Relaxed structures from a DFT study of gaseous BCl2(OSiMe3); name: dichloro(trimethylsiloxy)borane

They can include metastable forms and fragments. An ion may have rearranged or come apart. Learned potentials proposed many of the starting structures.

The neutral form of BCl2(OSiMe3) (1 B, 3 C, 2 Cl, 9 H, 1 O and 1 Si atoms, singlet), relaxed in ωB97X-D3(BJ):
17
pbc="F F F"
B -0.426 2.481 -0.414
Cl -1.362 3.922 -0.031
Cl 0.859 2.639 -1.627
C -0.297 -0.906 -1.581
Si -0.071 -0.241 0.141
C 1.721 -0.184 0.636
C -1.089 -1.186 1.375
O -0.686 1.332 0.191
H 0.033 -1.957 -1.628
H -1.356 -0.871 -1.882
H 0.289 -0.331 -2.313
H 1.841 0.271 1.633
H 2.318 0.397 -0.083
H 2.136 -1.205 0.679
H -0.99 -0.752 2.382
H -0.765 -2.238 1.423
H -2.155 -1.169 1.099

The cation of BCl2(OSiMe3) (1 B, 3 C, 2 Cl, 9 H, 1 O and 1 Si atoms, charge +1, doublet), relaxed in ωB97X-D3(BJ):
17
pbc="F F F"
B 0.095 2.441 0.949
Cl -0.185 4.102 0.602
Cl 0.478 1.889 2.566
C -0.055 -0.512 -2.085
Si -0.247 -0.049 -0.324
C 1.613 -0.902 0.476
C -1.499 -0.841 0.752
O 0.025 1.518 -0.066
H -0.029 -1.603 -2.219
H -0.944 -0.119 -2.613
H 0.836 -0.055 -2.538
H 1.484 -0.529 1.5
H 2.345 -0.394 -0.163
H 1.426 -1.966 0.283
H -1.355 -0.584 1.811
H -1.499 -1.934 0.63
H -2.489 -0.463 0.438

The anion of BCl2(OSiMe3) (1 B, 3 C, 2 Cl, 9 H, 1 O and 1 Si atoms, charge -1, doublet), relaxed in ωB97X-D3(BJ):
17
pbc="F F F"
B -0.509 2.611 0.314
Cl -0.162 2.416 2.185
Cl 0.97 3.48 -0.499
C -0.539 -1.014 -1.769
Si -0.191 -0.115 -0.155
C 1.656 -0.1 0.147
C -1.036 -1.062 1.228
O -0.813 1.384 -0.307
H -0.175 -2.055 -1.736
H -1.622 -1.034 -1.976
H -0.044 -0.499 -2.608
H 1.878 0.433 1.085
H 2.174 0.432 -0.666
H 2.056 -1.127 0.216
H -0.855 -0.557 2.189
H -0.661 -2.098 1.291
H -2.126 -1.097 1.063

The neutral form of BCl(OSiMe3) (1 B, 3 C, 1 Cl, 9 H, 1 O and 1 Si atoms, doublet), relaxed in ωB97X-D3(BJ):
16
pbc="F F F"
B 0.291 -2.026 1.894
Cl -1.326 -2.731 1.659
C -0.187 -0.939 -1.472
Si 0.195 0.071 0.041
C -1.312 0.933 0.703
C 1.596 1.254 -0.254
O 0.761 -0.985 1.242
H 0.702 -1.493 -1.813
H -0.99 -1.666 -1.272
H -0.516 -0.285 -2.296
H -1.688 1.666 -0.03
H -2.119 0.215 0.913
H -1.081 1.474 1.634
H 1.848 1.802 0.668
H 1.327 1.991 -1.027
H 2.498 0.72 -0.59

The cation of BCl(OSiMe3) (1 B, 3 C, 1 Cl, 9 H, 1 O and 1 Si atoms, charge +1, singlet), relaxed in ωB97X-D3(BJ):
16
pbc="F F F"
B 0.154 -2.078 1.867
Cl 0.232 -3.301 2.96
C -0.314 -0.731 -1.733
Si -0.012 0.187 -0.167
C -1.432 1.168 0.473
C 1.642 0.98 -0.011
O 0.097 -1.166 1.053
H 0.515 -1.413 -1.977
H -1.253 -1.305 -1.699
H -0.4 -0.007 -2.56
H -1.599 2.03 -0.195
H -2.363 0.58 0.491
H -1.237 1.564 1.481
H 1.814 1.378 1
H 1.698 1.828 -0.714
H 2.457 0.285 -0.268

The anion of BCl(OSiMe3) (1 B, 3 C, 1 Cl, 9 H, 1 O and 1 Si atoms, charge -1, singlet), relaxed in ωB97X-D3(BJ):
16
pbc="F F F"
B -0.374 -1.782 2.58
Cl -1.796 -1.82 -2.914
C 1.072 -0.874 -1.023
Si 0.048 -0.032 0.26
C -1.555 0.645 -0.353
C 1.032 1.252 1.207
O -0.327 -1.207 1.451
H 0.419 -1.539 -1.618
H 1.904 -1.439 -0.573
H 1.489 -0.125 -1.718
H -1.368 1.527 -0.988
H -2.041 -0.117 -0.99
H -2.215 0.943 0.478
H 1.334 2.071 0.533
H 1.943 0.811 1.642
H 0.434 1.685 2.025
